Relaxed surfaces of Sr2La2O5 (Cmcm)

Miller indices refer to the conventional cell with roughly a = 3.7 Å, b = 11.6 Å, c = 14.8 Å. A slab's termination, or an adsorbate's site, needn't be the most stable one. Unless it was free, the lattice is the bulk crystal's, which may come from another functional.

A (130) slab (16 La, 40 O and 16 Sr atoms), relaxed in r2SCAN+rVV10:
72
Lattice="7.9575 0 0 0 14.8467 0 0 0 26.3246" pbc="T T F"
O 1.227 3.712 8.097
Sr 6.58 3.712 8.253
La 2.357 1.744 8.662
O 4.647 2.159 8.675
O 4.647 5.265 8.675
La 2.357 5.679 8.662
Sr 5.563 0.009 9.221
O 0.135 0.603 9.161
O 0.135 6.821 9.161
Sr 5.563 7.415 9.221
O 3.051 7.975 9.419
O 3.051 14.295 9.419
La 0.963 9.045 9.745
La 0.963 13.226 9.745
O 6.501 9.493 10.108
O 6.501 12.777 10.108
O 1.991 11.135 10.336
Sr 4.489 11.135 10.431
O 6.912 3.712 10.6
Sr 4.414 3.712 10.746
O 2.317 2.149 10.993
O 2.317 5.275 10.993
La 7.942 1.732 11.277
La 7.942 5.691 11.277
O 5.765 0.62 11.688
O 5.765 6.804 11.688
Sr 3.285 0.031 11.838
Sr 3.285 7.392 11.838
O 0.859 8.181 11.926
O 0.859 14.089 11.926
La 6.56 9.134 12.403
La 6.56 13.136 12.403
O 4.174 9.579 12.618
O 4.174 12.691 12.618
Sr 2.068 11.135 12.884
O 7.586 11.135 13.121
O 4.59 3.712 13.204
Sr 2.15 3.712 13.441
O 0.045 2.155 13.706
O 0.045 5.268 13.706
La 5.616 1.711 13.922
La 5.616 5.713 13.922
O 3.36 0.757 14.399
O 3.36 6.666 14.399
Sr 0.934 7.454 14.487
Sr 0.934 14.816 14.487
O 6.411 8.043 14.637
O 6.411 14.227 14.637
La 4.234 9.156 15.048
La 4.234 13.114 15.048
O 1.901 9.572 15.332
O 1.901 12.698 15.332
Sr 7.762 11.135 15.578
O 5.264 11.135 15.724
Sr 7.687 3.712 15.894
O 2.228 3.712 15.988
O 5.675 2.07 16.216
O 5.675 5.353 16.216
La 3.256 1.621 16.58
La 3.256 5.802 16.58
O 1.168 0.552 16.906
O 1.168 6.871 16.906
Sr 6.613 7.432 17.104
Sr 6.613 14.838 17.104
O 4.084 8.026 17.164
O 4.084 14.244 17.164
O 7.528 9.582 17.65
O 7.528 12.688 17.65
La 1.861 9.167 17.663
La 1.861 13.103 17.663
Sr 5.596 11.135 18.072
O 2.991 11.135 18.228

A (131) slab (16 La, 40 O and 16 Sr atoms), relaxed in r2SCAN+rVV10 with the first 26 atoms held:
72
Lattice="7.9575 0 0 2.3393 15.0785 0 0 0 26.6134" pbc="T T F"
La 8.898 12.37 11.384
La 7.957 4.795 11.583
O 6.533 11.904 11.56
Sr 4.347 10.289 11.695
O 1.88 10.261 11.857
O 5.764 5.778 12.173
Sr 3.279 6.389 12.432
O 8.751 7 12.691
O 4.678 2.517 13.007
Sr 2.211 2.489 13.169
O 7.982 0.874 13.303
La 6.559 7.983 13.28
La 5.617 0.409 13.48
O 4.194 8.359 13.607
Sr 3.279 13.698 13.729
O 5.764 14.361 13.695
O 8.751 13.036 13.762
O 7.982 3.959 13.85
La 6.559 11.909 13.977
La 5.617 4.335 14.177
O 4.194 11.444 14.154
Sr 2.008 9.829 14.288
O 7.498 9.801 14.45
O 3.425 5.318 14.766
Sr 0.94 5.929 15.025
O 6.412 6.54 15.284
O 1.289 3.354 8.072
Sr 6.636 3.333 8.203
La 2.366 1.303 8.292
O 4.665 1.71 8.356
Sr 7.917 14.577 8.523
O 0.14 0.135 8.569
O 5.448 13.914 8.659
La 3.288 12.839 8.78
O 4.695 4.824 8.898
La 2.388 5.199 9.008
O 8.766 12.273 9.043
O 4.278 10.95 9.342
Sr 6.564 11.021 9.314
O 8.153 6.278 9.688
Sr 5.589 6.847 9.831
O 3.097 7.306 10.181
O 6.956 2.959 10.504
Sr 4.481 2.921 10.623
O 2.332 1.338 10.658
La 9.025 8.344 10.672
La 7.926 0.855 10.841
O 6.637 8.858 10.899
O 3.138 13.467 11.099
Sr 5.604 14.181 11.124
O 8.092 14.777 11.062
O 2.348 4.391 11.244
Sr 7.749 2.023 15.686
O 2.278 2.06 15.728
O 5.653 0.39 15.791
La 4.293 7.628 15.903
La 5.594 14.954 16.028
O 3.466 13.929 16.191
O 1.929 7.88 16.255
O 6.385 12.705 16.274
Sr 8.908 13.249 16.304
O 5.707 3.63 16.4
O 1.875 11.047 16.52
La 4.133 11.517 16.555
La 3.332 3.965 16.722
O 5.184 9.516 16.842
Sr 7.675 9.447 16.866
O 1.187 4.98 17.347
Sr 6.559 5.593 17.638
O 4.065 5.993 17.735
La 1.863 6.922 18.346
O 7.77 7.538 18.422

A (132) slab (20 La, 50 O and 20 Sr atoms), relaxed in r2SCAN+rVV10:
90
Lattice="7.9575 0 0 -3.2789 15.7536 0 0 0 28.5353" pbc="T T F"
O -0.211 2.31 8.217
La 5.674 2.866 8.373
O 3.485 3.725 9.115
Sr 0.961 4.2 9.233
La -1.375 10.351 9.266
O 0.844 11.365 9.309
Sr 3.318 12.108 9.303
La 0.15 13.855 9.261
O 2.368 0.119 9.402
Sr 7.839 0.154 9.37
O -2.149 12.738 9.417
O 2.409 14.322 9.423
O -0.415 8.392 9.487
Sr 1.888 8.533 9.519
O 4.131 9.756 9.482
O 6.389 4.605 9.653
O 5.539 1.623 10.305
La 4.334 5.639 10.361
La 3.172 1.862 10.633
O 1.973 6.111 10.578
O 1.106 2.94 11.427
O 0.077 13.62 11.605
Sr -0.394 7.422 11.695
O -1.507 10.597 11.663
Sr 6.576 3.345 11.802
O 5.147 7.292 11.835
La 4.265 9.483 11.809
Sr 0.961 11.332 11.803
O 3.478 11.961 11.828
La -2.281 13.171 11.762
Sr 2.203 15.186 11.839
O 4.682 15.313 11.756
O 1.835 9.01 11.899
O 4.154 4.157 12.169
O 3.273 0.82 12.837
La 1.901 4.926 12.803
La 0.923 1.143 13.213
O -0.462 5.191 13.205
O 6.695 1.994 13.972
Sr 5.258 6.486 14.147
O 4.069 9.813 14.214
O -2.256 12.775 14.181
O 2.358 14.42 14.22
Sr 4.218 2.592 14.268
O 2.8 6.518 14.316
La 1.83 8.653 14.27
Sr -1.4 10.469 14.268
O 1.089 11.125 14.322
La 3.328 12.285 14.265
O -0.544 8.163 14.354
Sr -0.1 14.452 14.388
O 1.742 3.19 14.564
La -0.444 4.042 15.323
O -2.337 15.747 15.33
La 6.536 0.258 15.732
O 5.164 4.364 15.698
O 4.283 1.027 16.366
O 3.323 11.928 16.637
Sr 1.861 1.839 16.734
Sr 2.955 5.752 16.697
O 1.68 8.977 16.707
Sr 4.197 9.606 16.733
La 0.893 11.455 16.726
O 0.011 13.646 16.7
O 0.476 5.625 16.779
La -0.518 7.767 16.773
Sr -2.405 13.516 16.84
O 5.081 7.318 16.93
O -1.292 10.341 16.872
O 7.33 2.244 17.108
La 5.265 3.323 17.902
O 3.185 14.827 17.958
O 2.898 3.562 18.231
La 0.824 15.299 18.175
O 2.048 0.58 18.882
Sr 3.27 12.405 19.016
O -2.384 12.546 19.049
O 6.069 5.065 19.133
O 2.749 6.616 19.112
O -0.65 8.2 19.119
O 1.027 11.182 19.053
Sr 0.598 5.03 19.165
Sr 1.84 8.83 19.232
O 4.314 9.572 19.226
Sr 7.476 0.985 19.303
La 5.008 7.083 19.275
La -1.425 10.587 19.269
O 4.952 1.459 19.42
La 2.763 2.318 20.162
O 0.691 2.874 20.318
